Relaxed structures from a DFT study of these cases:
- the reaction La* + 3 Cl* + CH3COOH(g) → La vacancy + LaCl2(CH3COO)(g) + HCl(g) at a top La atom (originally bonded to 8 Cl) on LaCl3(10-10)
- the etch reaction LaCl3(s) + CH3COOH(g) → LaCl2(CH3COO)(g) + HCl(g) of bulk LaCl3 (P63/m)
- the reaction La* + 3 Cl* → La vacancy + LaCl3(g) at a top La atom (originally bonded to 8 Cl) on LaCl3(10-10)
- a top La atom (originally bonded to 8 Cl) carrying 1 CH3COO (the surface has 1 Cl fewer) on LaCl3(10-10)
- the reaction La* + Cl* + CH3COOH(g) → La(CH3COO)* + HCl(g) at a top La atom (originally bonded to 8 Cl) on LaCl3(10-10)
- the reaction La(CH3COO)* + 2 Cl* → La vacancy + LaCl2(CH3COO)(g) at a top La atom (originally bonded to 8 Cl) on LaCl3(10-10)

They can include metastable forms and reference structures, such as a clean host or a free molecule. Learned potentials proposed many of the starting structures, and made any amorphous part.

A slab (2 C, 71 Cl, 3 H, 24 La and 2 O atoms), relaxed in r2SCAN+rVV10 with the first 24 atoms held:
102
Lattice="14.9225 0 0 7.4612 13.1115 0 0 0 32.5" pbc="T T F"
Cl 4.605 1.092 6.001
Cl 12.065 1.092 6
Cl 4.604 5.463 6
Cl 12.065 5.463 6
Cl 12.065 9.834 6
Cl 19.526 9.833 6.001
Cl 1.692 1.092 7.381
Cl 9.152 1.092 7.381
Cl 9.153 5.463 7.381
Cl 16.614 5.463 7.381
Cl 9.153 9.833 7.381
Cl 16.614 9.833 7.381
La 3.735 3.277 7.649
La 11.196 3.277 7.649
La 11.196 7.648 7.649
La 18.657 7.647 7.649
La 11.196 12.018 7.649
La 18.657 12.018 7.649
Cl 6.613 3.278 7.957
Cl 14.074 3.277 7.956
Cl 6.613 7.648 7.957
Cl 14.074 7.648 7.956
Cl 14.074 12.018 7.957
Cl 21.535 12.018 7.956
Cl 4.501 1.095 9.485
Cl 11.956 1.092 9.481
Cl 4.501 5.46 9.485
Cl 11.956 5.463 9.481
Cl 11.958 9.838 9.486
Cl 19.418 9.829 9.486
La 7.434 1.097 9.775
La 14.886 1.096 9.769
La 7.434 5.458 9.775
La 14.886 5.459 9.769
La 7.426 9.832 9.764
La 14.887 9.834 9.765
Cl 1.932 3.277 9.97
Cl 9.402 3.277 9.971
Cl 9.397 7.645 9.972
Cl 16.854 7.643 9.97
Cl 9.392 12.024 9.97
Cl 16.859 12.021 9.973
Cl 6.301 3.277 11.394
Cl 13.728 3.278 11.383
Cl 6.294 7.632 11.383
Cl 13.733 7.648 11.373
Cl 13.756 12.034 11.384
Cl 21.195 12.019 11.373
Cl 1.143 1.111 12.473
Cl 8.653 1.108 12.496
Cl 8.653 5.447 12.496
Cl 16.066 5.444 12.473
Cl 8.623 9.843 12.455
Cl 16.084 9.823 12.455
Cl 5.528 1.108 13.891
Cl 12.958 1.082 13.873
Cl 5.528 5.446 13.892
Cl 12.958 5.473 13.873
Cl 20.439 9.807 13.857
Cl 12.978 9.858 13.857
La 7.501 3.277 14.119
La 14.888 3.278 14.112
La 7.491 7.648 14.083
La 14.932 7.646 14.063
La 7.47 12.02 14.063
La 14.953 12.018 14.084
Cl 17.865 7.606 14.341
Cl 10.412 7.713 14.345
Cl 17.874 11.953 14.345
Cl 10.403 12.06 14.34
Cl 2.927 3.277 14.366
Cl 10.375 3.277 14.587
Cl 0.804 1.099 15.901
Cl 8.3 1.051 15.936
Cl 8.299 5.503 15.936
Cl 15.726 5.456 15.901
Cl 15.752 9.809 15.871
Cl 8.29 9.856 15.871
La 11.201 0.949 16.235
La 3.697 1.109 16.189
La 3.697 5.445 16.189
La 11.2 5.606 16.234
La 18.634 9.766 16.177
La 11.173 9.901 16.176
Cl 5.759 3.277 16.5
Cl 13.123 3.277 16.525
Cl 5.751 7.631 16.474
Cl 13.234 7.717 16.472
Cl 20.696 11.95 16.474
Cl 13.212 12.035 16.475
Cl 17.746 7.596 17.845
Cl 10.285 12.071 17.845
Cl 2.831 3.277 17.858
Cl 10.303 7.838 17.867
Cl 17.767 11.83 17.869
O 10.57 2.17 18.103
O 10.569 4.386 18.102
C 10.438 3.278 18.695
C 10.078 3.279 20.145
H 8.987 3.311 20.21
H 10.419 2.368 20.629
H 10.467 4.167 20.637

A slab (2 C, 71 Cl, 3 H, 24 La and 2 O atoms), relaxed in r2SCAN+rVV10 with the first 24 atoms held:
102
Lattice="14.9225 0 0 7.4612 13.1115 0 0 0 32.5" pbc="T T F"
Cl 4.605 1.092 6.001
Cl 12.065 1.092 6
Cl 4.604 5.463 6
Cl 12.065 5.463 6
Cl 12.065 9.834 6
Cl 19.526 9.833 6.001
Cl 1.692 1.092 7.381
Cl 9.152 1.092 7.381
Cl 9.153 5.463 7.381
Cl 16.614 5.463 7.381
Cl 9.153 9.833 7.381
Cl 16.614 9.833 7.381
La 3.735 3.277 7.649
La 11.196 3.277 7.649
La 11.196 7.648 7.649
La 18.657 7.647 7.649
La 11.196 12.018 7.649
La 18.657 12.018 7.649
Cl 6.613 3.278 7.957
Cl 14.074 3.277 7.956
Cl 6.613 7.648 7.957
Cl 14.074 7.648 7.956
Cl 14.074 12.018 7.957
Cl 21.535 12.018 7.956
Cl 4.501 1.095 9.485
Cl 11.956 1.092 9.481
Cl 4.501 5.46 9.484
Cl 11.956 5.463 9.481
Cl 11.957 9.838 9.486
Cl 19.418 9.829 9.486
La 7.434 1.097 9.775
La 14.885 1.096 9.769
La 7.434 5.458 9.775
La 14.885 5.459 9.769
La 7.426 9.832 9.765
La 14.887 9.835 9.765
Cl 1.932 3.277 9.969
Cl 9.402 3.277 9.971
Cl 9.398 7.645 9.972
Cl 16.854 7.643 9.97
Cl 9.392 12.023 9.97
Cl 16.859 12.021 9.972
Cl 6.302 3.277 11.395
Cl 13.728 3.277 11.383
Cl 6.295 7.632 11.384
Cl 13.734 7.648 11.373
Cl 13.756 12.034 11.384
Cl 21.196 12.018 11.374
Cl 1.143 1.111 12.472
Cl 8.653 1.109 12.496
Cl 8.653 5.447 12.496
Cl 16.065 5.444 12.472
Cl 8.622 9.843 12.455
Cl 16.084 9.824 12.455
Cl 5.528 1.108 13.892
Cl 12.958 1.081 13.874
Cl 5.528 5.447 13.892
Cl 12.958 5.473 13.874
Cl 20.44 9.808 13.857
Cl 12.979 9.859 13.858
La 7.501 3.277 14.12
La 14.888 3.278 14.111
La 7.492 7.648 14.085
La 14.932 7.646 14.063
La 7.471 12.02 14.064
La 14.953 12.019 14.085
Cl 17.865 7.606 14.34
Cl 10.412 7.714 14.345
Cl 17.874 11.953 14.345
Cl 10.405 12.061 14.34
Cl 2.927 3.278 14.367
Cl 10.375 3.277 14.588
Cl 0.804 1.099 15.902
Cl 8.3 1.052 15.939
Cl 8.3 5.503 15.938
Cl 15.726 5.456 15.901
Cl 15.751 9.809 15.872
Cl 8.29 9.857 15.872
La 11.199 0.949 16.234
La 3.698 1.11 16.19
La 3.698 5.446 16.19
La 11.199 5.606 16.234
La 18.634 9.766 16.177
La 11.173 9.901 16.177
Cl 5.758 3.277 16.499
Cl 13.124 3.278 16.524
Cl 5.751 7.632 16.475
Cl 13.234 7.716 16.473
Cl 13.212 12.035 16.475
Cl 20.695 11.95 16.473
Cl 17.747 7.596 17.846
Cl 10.285 12.07 17.846
Cl 2.83 3.277 17.857
Cl 10.304 7.837 17.869
Cl 17.765 11.829 17.869
O 10.599 2.169 18.114
O 10.595 4.384 18.11
C 10.53 3.277 18.716
C 10.394 3.282 20.205
H 9.845 4.16 20.535
H 9.93 2.363 20.552
H 11.401 3.338 20.628

A slab (2 C, 71 Cl, 3 H, 24 La and 2 O atoms), relaxed in r2SCAN+rVV10 with the first 24 atoms held:
102
Lattice="14.9225 0 0 7.4612 13.1115 0 0 0 32.5" pbc="T T F"
Cl 4.605 1.092 6.001
Cl 12.065 1.092 6
Cl 4.604 5.463 6
Cl 12.065 5.463 6
Cl 12.065 9.834 6
Cl 19.526 9.833 6.001
Cl 1.692 1.092 7.381
Cl 9.152 1.092 7.381
Cl 9.153 5.463 7.381
Cl 16.614 5.463 7.381
Cl 9.153 9.833 7.381
Cl 16.614 9.833 7.381
La 3.735 3.277 7.649
La 11.196 3.277 7.649
La 11.196 7.648 7.649
La 18.657 7.647 7.649
La 11.196 12.018 7.649
La 18.657 12.018 7.649
Cl 6.613 3.278 7.957
Cl 14.074 3.277 7.956
Cl 6.613 7.648 7.957
Cl 14.074 7.648 7.956
Cl 14.074 12.018 7.957
Cl 21.535 12.018 7.956
Cl 4.499 1.093 9.484
Cl 11.958 1.091 9.48
Cl 4.499 5.459 9.485
Cl 11.957 5.464 9.486
Cl 11.957 9.838 9.483
Cl 19.42 9.832 9.487
La 7.43 1.091 9.771
La 14.887 1.094 9.78
La 7.432 5.458 9.767
La 14.886 5.458 9.767
La 7.425 9.837 9.77
La 14.891 9.838 9.761
Cl 1.931 3.274 9.973
Cl 9.401 3.272 9.968
Cl 16.857 7.643 9.97
Cl 9.396 7.651 9.969
Cl 9.392 12.026 9.977
Cl 16.86 12.02 9.968
Cl 6.3 3.27 11.386
Cl 13.725 3.268 11.389
Cl 6.293 7.636 11.376
Cl 13.751 7.664 11.365
Cl 13.752 12.022 11.384
Cl 21.194 12.03 11.398
Cl 1.12 1.116 12.504
Cl 8.642 1.081 12.478
Cl 8.655 5.449 12.462
Cl 16.077 5.443 12.469
Cl 8.623 9.847 12.464
Cl 16.099 9.84 12.459
Cl 12.965 5.504 13.78
Cl 5.52 1.096 13.884
Cl 5.537 5.441 13.866
Cl 12.982 9.847 13.87
Cl 20.446 9.8 13.855
Cl 12.973 1.101 13.987
La 7.519 3.268 14.091
La 14.862 3.313 14.126
La 7.503 7.636 14.067
La 14.961 7.66 14.05
La 7.466 12.014 14.102
La 14.953 12.021 14.092
Cl 17.887 7.62 14.335
Cl 10.432 7.673 14.325
Cl 10.442 3.225 14.398
Cl 2.924 3.276 14.377
Cl 10.395 12.037 14.367
Cl 17.877 11.983 14.379
Cl 0.817 1.143 15.928
Cl 8.275 1.085 15.933
Cl 8.336 5.463 15.872
Cl 15.767 5.472 15.893
Cl 8.314 9.81 15.886
Cl 15.761 9.809 15.883
La 11.245 5.464 16.106
La 3.711 1.093 16.189
O 13.216 3.673 16.196
La 3.738 5.449 16.173
La 11.181 9.832 16.188
La 18.647 9.78 16.182
La 11.174 0.986 16.303
Cl 13.253 7.641 16.438
Cl 5.761 3.28 16.471
Cl 5.774 7.619 16.46
Cl 20.682 11.883 16.476
Cl 13.213 12.01 16.473
C 13.411 3.035 17.308
O 13.084 1.835 17.432
Cl 10.446 3.406 17.844
Cl 10.355 7.637 17.813
Cl 17.772 7.598 17.841
Cl 10.291 12.027 17.834
Cl 2.867 3.283 17.876
Cl 17.745 11.898 17.887
H 15.135 3.541 18.389
C 14.059 3.742 18.448
H 13.93 4.822 18.382
H 13.692 3.348 19.392

A slab (2 C, 71 Cl, 3 H, 24 La and 2 O atoms), relaxed in r2SCAN+rVV10 with the first 24 atoms held:
102
Lattice="14.9225 0 0 7.4612 13.1115 0 0 0 32.5" pbc="T T F"
Cl 4.605 1.092 6.001
Cl 12.065 1.092 6
Cl 4.604 5.463 6
Cl 12.065 5.463 6
Cl 12.065 9.834 6
Cl 19.526 9.833 6.001
Cl 1.692 1.092 7.381
Cl 9.152 1.092 7.381
Cl 9.153 5.463 7.381
Cl 16.614 5.463 7.381
Cl 9.153 9.833 7.381
Cl 16.614 9.833 7.381
La 3.735 3.277 7.649
La 11.196 3.277 7.649
La 11.196 7.648 7.649
La 18.657 7.647 7.649
La 11.196 12.018 7.649
La 18.657 12.018 7.649
Cl 6.613 3.278 7.957
Cl 14.074 3.277 7.956
Cl 6.613 7.648 7.957
Cl 14.074 7.648 7.956
Cl 14.074 12.018 7.957
Cl 21.535 12.018 7.956
Cl 4.499 1.088 9.485
Cl 11.957 1.094 9.486
Cl 4.497 5.462 9.487
Cl 11.958 5.467 9.483
Cl 11.96 9.834 9.484
Cl 19.419 9.832 9.481
La 7.432 1.088 9.767
La 14.886 1.087 9.767
La 7.425 5.467 9.77
La 14.891 5.468 9.761
La 7.425 9.835 9.78
La 14.891 9.833 9.77
Cl 1.935 3.272 9.97
Cl 9.396 3.281 9.968
Cl 16.861 7.65 9.968
Cl 9.391 7.656 9.977
Cl 9.392 12.015 9.973
Cl 16.862 12.013 9.968
Cl 6.293 3.266 11.375
Cl 13.749 3.293 11.364
Cl 6.271 7.66 11.398
Cl 13.752 7.651 11.385
Cl 13.763 12.011 11.387
Cl 21.186 12.009 11.389
Cl 1.156 1.072 12.469
Cl 8.654 1.075 12.462
Cl 8.622 5.476 12.464
Cl 16.1 5.469 12.459
Cl 16.102 9.821 12.479
Cl 8.581 9.856 12.504
Cl 12.965 1.132 13.779
Cl 5.536 1.07 13.866
Cl 5.524 5.428 13.854
Cl 12.982 5.476 13.869
Cl 12.981 9.835 13.884
La 14.96 3.289 14.049
Cl 20.434 9.842 13.988
La 7.503 3.264 14.066
La 7.465 7.643 14.102
La 14.953 7.649 14.093
La 14.979 12.007 14.094
La 7.402 12.054 14.127
Cl 2.964 3.25 14.338
Cl 10.432 3.302 14.325
Cl 17.877 7.613 14.38
Cl 10.394 7.666 14.366
Cl 10.386 12.017 14.378
Cl 17.902 11.965 14.399
Cl 0.846 1.102 15.893
Cl 8.337 1.092 15.872
Cl 8.314 5.439 15.885
Cl 15.763 5.437 15.882
Cl 15.737 9.824 15.934
Cl 8.276 9.884 15.929
La 11.247 1.092 16.106
La 3.739 1.077 16.175
La 3.727 5.41 16.183
La 11.18 5.46 16.188
La 11.171 9.833 16.189
O 20.678 12.412 16.196
La 18.635 9.726 16.304
Cl 13.253 3.27 16.437
Cl 5.775 3.247 16.46
Cl 5.761 7.513 16.478
Cl 13.212 7.639 16.473
Cl 13.222 12.019 16.473
C 20.875 11.775 17.309
O 20.544 10.576 17.435
Cl 2.85 3.228 17.841
Cl 10.35 3.266 17.81
Cl 10.291 7.655 17.834
Cl 17.908 12.147 17.845
Cl 17.747 7.527 17.89
Cl 10.328 12.023 17.876
H 13.928 0.449 18.387
H 7.683 12.291 18.374
C 21.529 12.481 18.445
H 21.176 12.079 19.391

A molecule (2 C, 2 Cl, 3 H, 1 La and 2 O atoms), relaxed in r2SCAN+rVV10:
10
pbc="F F F"
La -0.987 -1.239 -1.6
Cl 0.439 -2.059 -3.616
Cl -3.511 -1.842 -1.419
O 0.18 -0.994 0.472
C 0.197 0.277 0.374
C 0.864 1.099 1.425
O -0.335 0.848 -0.636
H 0.368 2.062 1.525
H 1.892 1.285 1.105
H 0.892 0.563 2.37
